Relaxed structures from a DFT study of SiHF2 adsorbed on Si-terminated MnP-type RhSi(011) (axes b < a < c)

They can include metastable forms and reference structures, such as a clean host or a free molecule. Learned potentials proposed many of the starting structures, and made any amorphous part.

A slab (F2HRh48Si49), relaxed in rev-vdW-DF2 with the first 48 atoms held:
100
Lattice="13.2151 0 0 -5.5688 11.9845 0 0 0 22.5" pbc="T T F"
Si 12.645 1.027 6
Si 5.431 1.414 6
Si 7.949 4.023 6
Si 0.735 4.41 6
Si 3.253 7.019 6
Si 9.255 7.406 6
Si -1.443 10.016 6
Si 4.559 10.403 6
Rh 10.353 0.718 6.726
Rh 1.421 2.201 6.726
Rh 5.657 3.714 6.726
Rh 9.94 5.197 6.726
Rh 0.961 6.71 6.726
Rh 5.244 8.194 6.726
Rh -3.735 9.707 6.726
Rh 0.548 11.19 6.726
Rh 3.475 0.243 6.992
Rh 7.711 1.756 6.992
Rh -1.221 3.239 6.992
Rh 3.015 4.752 6.992
Rh 7.298 6.235 6.992
Rh -1.681 7.748 6.992
Rh 2.602 9.231 6.992
Rh 6.838 10.744 6.992
Si 3.701 2.543 7.718
Si 9.702 2.93 7.718
Si -0.995 5.539 7.718
Si 5.006 5.926 7.718
Si 7.524 8.535 7.718
Si 0.31 8.922 7.718
Si 2.828 11.531 7.718
Si -4.386 11.918 7.718
Si 0.161 2.173 8.795
Si 6.162 2.559 8.795
Si 8.68 5.169 8.795
Si 1.466 5.556 8.795
Si 3.984 8.165 8.795
Si -3.23 8.552 8.795
Si -0.712 11.161 8.795
Si 5.289 11.548 8.795
Rh 6.848 0.35 9.521
Rh 11.084 1.863 9.521
Rh 2.152 3.346 9.521
Rh 6.388 4.859 9.521
Rh -2.544 6.343 9.521
Rh 1.692 7.856 9.521
Rh 5.975 9.339 9.521
Rh -3.004 10.852 9.521
Rh 8.445 2.919 9.736
Rh -0.471 4.394 9.738
Rh 3.745 5.911 9.731
Rh 8.049 7.39 9.736
Rh -0.956 8.898 9.717
Rh 3.337 10.388 9.736
Rh 7.569 11.905 9.723
Rh 4.213 1.388 9.775
Si 9.13 0.707 10.484
Si 1.913 1.093 10.469
Si 4.429 3.715 10.481
Si 10.454 4.079 10.489
Si -0.261 6.701 10.486
Si 5.752 7.073 10.485
Si 8.253 9.698 10.459
Si 1.006 10.081 10.555
Si 5.659 0.473 11.638
Si -2.336 9.789 11.62
Si 11.733 0.816 11.657
Si 0.942 3.478 11.662
Si 7.033 3.803 11.665
Si 9.463 6.457 11.659
Si 2.328 6.802 11.652
Si 4.73 9.453 11.653
Rh 6.835 10.57 12.236
Rh 7.734 1.59 12.281
Rh -1.348 3.176 12.281
Rh 3.03 4.596 12.282
Rh 7.156 6.173 12.271
Rh -1.653 7.6 12.268
Rh 2.427 9.18 12.276
Rh 3.388 0.125 12.436
Rh 0.764 1.164 12.513
Rh 5.027 2.644 12.481
Rh 9.261 4.173 12.517
Rh 0.332 5.649 12.514
Rh 4.548 7.168 12.51
Rh 8.853 8.638 12.472
Rh 4.172 11.639 12.503
Rh -0.142 10.212 12.821
Si 9.969 1.961 13.044
Si 5.264 4.953 13.038
Si 6.544 8.348 13.035
Si -4.182 10.923 12.997
Si 2.724 2.384 13.059
Si -1.964 5.356 13.062
Si 0.583 7.933 13.064
Si 1.918 11.358 13.085
Si -1.448 11.362 14.509
H -0.482 10 14.552
F 4.904 0.409 15.461
F -2.615 10.786 15.476

A slab (F2HRh48Si49), relaxed in rev-vdW-DF2 with the first 48 atoms held:
100
Lattice="13.2151 0 0 -5.5688 11.9845 0 0 0 22.5" pbc="T T F"
Si 12.645 1.027 6
Si 5.431 1.414 6
Si 7.949 4.023 6
Si 0.735 4.41 6
Si 3.253 7.019 6
Si 9.255 7.406 6
Si -1.443 10.016 6
Si 4.559 10.403 6
Rh 10.353 0.718 6.726
Rh 1.421 2.201 6.726
Rh 5.657 3.714 6.726
Rh 9.94 5.197 6.726
Rh 0.961 6.71 6.726
Rh 5.244 8.194 6.726
Rh -3.735 9.707 6.726
Rh 0.548 11.19 6.726
Rh 3.475 0.243 6.992
Rh 7.711 1.756 6.992
Rh -1.221 3.239 6.992
Rh 3.015 4.752 6.992
Rh 7.298 6.235 6.992
Rh -1.681 7.748 6.992
Rh 2.602 9.231 6.992
Rh 6.838 10.744 6.992
Si 3.701 2.543 7.718
Si 9.702 2.93 7.718
Si -0.995 5.539 7.718
Si 5.006 5.926 7.718
Si 7.524 8.535 7.718
Si 0.31 8.922 7.718
Si 2.828 11.531 7.718
Si -4.386 11.918 7.718
Si 0.161 2.173 8.795
Si 6.162 2.559 8.795
Si 8.68 5.169 8.795
Si 1.466 5.556 8.795
Si 3.984 8.165 8.795
Si -3.23 8.552 8.795
Si -0.712 11.161 8.795
Si 5.289 11.548 8.795
Rh 6.848 0.35 9.521
Rh 11.084 1.863 9.521
Rh 2.152 3.346 9.521
Rh 6.388 4.859 9.521
Rh -2.544 6.343 9.521
Rh 1.692 7.856 9.521
Rh 5.975 9.339 9.521
Rh -3.004 10.852 9.521
Rh 4.226 1.402 9.739
Rh 8.445 2.926 9.739
Rh -0.474 4.394 9.736
Rh 3.741 5.913 9.723
Rh -0.949 8.912 9.736
Rh 3.35 10.384 9.733
Rh 7.566 11.907 9.731
Rh 8.036 7.382 9.772
Si 9.123 0.71 10.48
Si 1.928 1.086 10.484
Si 4.415 3.716 10.476
Si 10.446 4.085 10.479
Si -0.267 6.704 10.489
Si 5.734 7.075 10.47
Si 8.248 9.708 10.475
Si 1.06 10.068 10.484
Si 6.969 3.785 11.642
Si 9.474 6.472 11.641
Si 5.617 0.452 11.66
Si 11.701 0.801 11.661
Si 0.911 3.463 11.666
Si 2.328 6.785 11.664
Si 4.746 9.453 11.658
Si -2.375 9.79 11.668
Rh 3.313 0.173 12.268
Rh 7.707 1.584 12.26
Rh -1.396 3.172 12.259
Rh 2.994 4.566 12.266
Rh -1.677 7.584 12.284
Rh 2.46 9.151 12.266
Rh 6.832 10.576 12.267
Rh 7.203 6.105 12.369
Rh 0.709 1.171 12.5
Rh 5.003 2.628 12.465
Rh 9.233 4.175 12.526
Rh 0.319 5.643 12.507
Rh 4.573 7.13 12.498
Rh 8.827 8.633 12.482
Rh -0.145 10.153 12.506
Rh 4.141 11.632 12.499
Si 9.931 1.953 13.043
Si 0.56 7.942 13.047
Si 6.518 8.363 13.047
Si -4.151 10.94 13.034
Si 1.844 11.333 13.046
Si 2.7 2.348 13.062
Si -1.973 5.346 13.056
Si 5.169 4.912 13.191
Si 7.328 5.454 14.544
H 5.75 4.756 14.75
F 8.08 4.25 15.304
F 7.221 6.566 15.699

A slab (F2HRh48Si49), relaxed in rev-vdW-DF2 with the first 48 atoms held:
100
Lattice="13.2151 0 0 -5.5688 11.9845 0 0 0 22.5" pbc="T T F"
Si 12.645 1.027 6
Si 5.431 1.414 6
Si 7.949 4.023 6
Si 0.735 4.41 6
Si 3.253 7.019 6
Si 9.255 7.406 6
Si -1.443 10.016 6
Si 4.559 10.403 6
Rh 10.353 0.718 6.726
Rh 1.421 2.201 6.726
Rh 5.657 3.714 6.726
Rh 9.94 5.197 6.726
Rh 0.961 6.71 6.726
Rh 5.244 8.194 6.726
Rh -3.735 9.707 6.726
Rh 0.548 11.19 6.726
Rh 3.475 0.243 6.992
Rh 7.711 1.756 6.992
Rh -1.221 3.239 6.992
Rh 3.015 4.752 6.992
Rh 7.298 6.235 6.992
Rh -1.681 7.748 6.992
Rh 2.602 9.231 6.992
Rh 6.838 10.744 6.992
Si 3.701 2.543 7.718
Si 9.702 2.93 7.718
Si -0.995 5.539 7.718
Si 5.006 5.926 7.718
Si 7.524 8.535 7.718
Si 0.31 8.922 7.718
Si 2.828 11.531 7.718
Si -4.386 11.918 7.718
Si 0.161 2.173 8.795
Si 6.162 2.559 8.795
Si 8.68 5.169 8.795
Si 1.466 5.556 8.795
Si 3.984 8.165 8.795
Si -3.23 8.552 8.795
Si -0.712 11.161 8.795
Si 5.289 11.548 8.795
Rh 6.848 0.35 9.521
Rh 11.084 1.863 9.521
Rh 2.152 3.346 9.521
Rh 6.388 4.859 9.521
Rh -2.544 6.343 9.521
Rh 1.692 7.856 9.521
Rh 5.975 9.339 9.521
Rh -3.004 10.852 9.521
Rh 4.223 1.396 9.732
Rh 8.439 2.918 9.73
Rh -0.471 4.394 9.737
Rh 3.75 5.92 9.734
Rh 8.045 7.391 9.735
Rh -0.953 8.908 9.724
Rh 7.57 11.908 9.736
Rh 3.338 10.376 9.774
Si 9.123 0.72 10.478
Si 1.933 1.083 10.486
Si 4.431 3.705 10.482
Si 10.448 4.08 10.485
Si -0.268 6.704 10.473
Si 5.753 7.079 10.485
Si 8.256 9.7 10.49
Si 1.039 10.076 10.468
Si 2.322 6.792 11.644
Si 4.773 9.471 11.646
Si 5.625 0.478 11.656
Si 11.719 0.807 11.664
Si 0.93 3.461 11.663
Si 7.014 3.805 11.66
Si 9.435 6.466 11.664
Si -2.365 9.797 11.661
Rh 3.336 0.173 12.269
Rh 7.719 1.6 12.271
Rh -1.373 3.174 12.269
Rh 3.024 4.583 12.259
Rh 7.134 6.172 12.269
Rh -1.683 7.58 12.253
Rh 6.85 10.583 12.279
Rh 0.732 1.173 12.509
Rh 5.024 2.649 12.505
Rh 9.24 4.175 12.506
Rh 0.321 5.641 12.487
Rh 4.549 7.169 12.529
Rh 8.85 8.645 12.51
Rh 2.519 9.107 12.458
Rh -0.114 10.149 12.504
Rh 4.146 11.64 12.487
Si 9.949 1.961 13.042
Si 2.724 2.352 13.049
Si -1.982 5.35 13.042
Si 0.525 7.928 13.042
Si -4.134 10.947 13.049
Si 1.839 11.373 13.038
Si 5.249 4.948 13.05
Si 6.558 8.348 13.054
Si 3.246 8.832 14.672
H 4.565 9.41 15.07
F 3.234 7.312 15.247
F 2.19 9.579 15.656

A slab (F2HRh48Si49), relaxed in rev-vdW-DF2 with the first 48 atoms held:
100
Lattice="13.2151 0 0 -5.5688 11.9845 0 0 0 22.5" pbc="T T F"
Si 12.645 1.027 6
Si 5.431 1.414 6
Si 7.949 4.023 6
Si 0.735 4.41 6
Si 3.253 7.019 6
Si 9.255 7.406 6
Si -1.443 10.016 6
Si 4.559 10.403 6
Rh 10.353 0.718 6.726
Rh 1.421 2.201 6.726
Rh 5.657 3.714 6.726
Rh 9.94 5.197 6.726
Rh 0.961 6.71 6.726
Rh 5.244 8.194 6.726
Rh -3.735 9.707 6.726
Rh 0.548 11.19 6.726
Rh 3.475 0.243 6.992
Rh 7.711 1.756 6.992
Rh -1.221 3.239 6.992
Rh 3.015 4.752 6.992
Rh 7.298 6.235 6.992
Rh -1.681 7.748 6.992
Rh 2.602 9.231 6.992
Rh 6.838 10.744 6.992
Si 3.701 2.543 7.718
Si 9.702 2.93 7.718
Si -0.995 5.539 7.718
Si 5.006 5.926 7.718
Si 7.524 8.535 7.718
Si 0.31 8.922 7.718
Si 2.828 11.531 7.718
Si -4.386 11.918 7.718
Si 0.161 2.173 8.795
Si 6.162 2.559 8.795
Si 8.68 5.169 8.795
Si 1.466 5.556 8.795
Si 3.984 8.165 8.795
Si -3.23 8.552 8.795
Si -0.712 11.161 8.795
Si 5.289 11.548 8.795
Rh 6.848 0.35 9.521
Rh 11.084 1.863 9.521
Rh 2.152 3.346 9.521
Rh 6.388 4.859 9.521
Rh -2.544 6.343 9.521
Rh 1.692 7.856 9.521
Rh 5.975 9.339 9.521
Rh -3.004 10.852 9.521
Rh 4.224 1.396 9.736
Rh -0.479 4.39 9.729
Rh 3.749 5.916 9.732
Rh 8.043 7.386 9.734
Rh -0.947 8.913 9.742
Rh 3.347 10.381 9.73
Rh 7.572 11.898 9.726
Rh 8.451 2.917 9.79
Si 9.138 0.694 10.466
Si 1.929 1.08 10.488
Si 4.421 3.703 10.469
Si 10.439 4.096 10.525
Si -0.266 6.698 10.481
Si 5.754 7.08 10.49
Si 8.256 9.692 10.482
Si 1.06 10.073 10.483
Si 11.743 0.78 11.614
Si 7 3.818 11.597
Si 5.623 0.463 11.66
Si 0.924 3.457 11.652
Si 9.44 6.439 11.665
Si 2.32 6.79 11.662
Si 4.749 9.46 11.657
Si -2.381 9.784 11.667
Rh 3.323 0.174 12.276
Rh -1.378 3.179 12.263
Rh 3.017 4.573 12.257
Rh 7.146 6.16 12.282
Rh -1.687 7.559 12.277
Rh 2.45 9.161 12.272
Rh 6.842 10.573 12.267
Rh 7.658 1.624 12.421
Rh 0.724 1.168 12.514
Rh 5.025 2.651 12.495
Rh 0.327 5.635 12.499
Rh 4.545 7.17 12.514
Rh 8.84 8.627 12.497
Rh -0.15 10.154 12.501
Rh 4.123 11.642 12.495
Rh 9.181 4.114 12.723
Si 10.075 1.886 13.036
Si 2.718 2.35 13.048
Si 5.221 4.965 13.02
Si 0.549 7.94 13.036
Si -4.142 10.935 13.048
Si -1.963 5.334 13.058
Si 6.54 8.343 13.05
Si 1.837 11.318 13.085
Si 7.779 2.86 14.395
H 8.647 4.333 14.361
F 6.512 3.456 15.21
F 8.583 2.119 15.59

A slab (F2HRh48Si49), relaxed in rev-vdW-DF2 with the first 48 atoms held:
100
Lattice="13.2151 0 0 -5.5688 11.9845 0 0 0 22.5" pbc="T T F"
Si 12.645 1.027 6
Si 5.431 1.414 6
Si 7.949 4.023 6
Si 0.735 4.41 6
Si 3.253 7.019 6
Si 9.255 7.406 6
Si -1.443 10.016 6
Si 4.559 10.403 6
Rh 10.353 0.718 6.726
Rh 1.421 2.201 6.726
Rh 5.657 3.714 6.726
Rh 9.94 5.197 6.726
Rh 0.961 6.71 6.726
Rh 5.244 8.194 6.726
Rh -3.735 9.707 6.726
Rh 0.548 11.19 6.726
Rh 3.475 0.243 6.992
Rh 7.711 1.756 6.992
Rh -1.221 3.239 6.992
Rh 3.015 4.752 6.992
Rh 7.298 6.235 6.992
Rh -1.681 7.748 6.992
Rh 2.602 9.231 6.992
Rh 6.838 10.744 6.992
Si 3.701 2.543 7.718
Si 9.702 2.93 7.718
Si -0.995 5.539 7.718
Si 5.006 5.926 7.718
Si 7.524 8.535 7.718
Si 0.31 8.922 7.718
Si 2.828 11.531 7.718
Si -4.386 11.918 7.718
Si 0.161 2.173 8.795
Si 6.162 2.559 8.795
Si 8.68 5.169 8.795
Si 1.466 5.556 8.795
Si 3.984 8.165 8.795
Si -3.23 8.552 8.795
Si -0.712 11.161 8.795
Si 5.289 11.548 8.795
Rh 6.848 0.35 9.521
Rh 11.084 1.863 9.521
Rh 2.152 3.346 9.521
Rh 6.388 4.859 9.521
Rh -2.544 6.343 9.521
Rh 1.692 7.856 9.521
Rh 5.975 9.339 9.521
Rh -3.004 10.852 9.521
Rh 4.223 1.396 9.733
Rh 8.439 2.917 9.73
Rh -0.471 4.394 9.736
Rh 3.749 5.92 9.734
Rh 8.044 7.39 9.735
Rh -0.952 8.909 9.725
Rh 7.57 11.908 9.732
Rh 3.337 10.374 9.777
Si 9.124 0.718 10.48
Si 1.932 1.082 10.485
Si 4.43 3.705 10.482
Si 10.447 4.079 10.483
Si -0.268 6.704 10.469
Si 5.752 7.078 10.484
Si 8.255 9.699 10.488
Si 1.041 10.074 10.471
Si 2.322 6.793 11.646
Si 5.623 0.476 11.655
Si 11.715 0.802 11.662
Si 0.929 3.457 11.663
Si 7.011 3.804 11.659
Si 9.431 6.463 11.663
Si 4.767 9.467 11.651
Si -2.368 9.794 11.66
Rh 3.334 0.17 12.269
Rh 7.715 1.599 12.272
Rh -1.376 3.17 12.267
Rh 3.022 4.582 12.259
Rh 7.133 6.168 12.269
Rh -1.689 7.577 12.251
Rh 6.851 10.581 12.269
Rh 0.729 1.17 12.508
Rh 5.021 2.647 12.504
Rh 9.237 4.171 12.504
Rh 0.317 5.637 12.481
Rh 4.55 7.167 12.526
Rh 8.847 8.643 12.51
Rh 2.518 9.105 12.487
Rh -0.116 10.147 12.505
Rh 4.142 11.636 12.489
Si 9.947 1.957 13.039
Si 2.721 2.349 13.049
Si -1.985 5.345 13.039
Si 0.514 7.923 13.036
Si 6.556 8.347 13.049
Si -4.136 10.944 13.049
Si 1.833 11.377 13.044
Si 5.246 4.947 13.051
Si 3.144 8.798 14.729
F 4.605 9.377 15.149
F 3.173 7.258 15.247
H 2.229 9.478 15.695
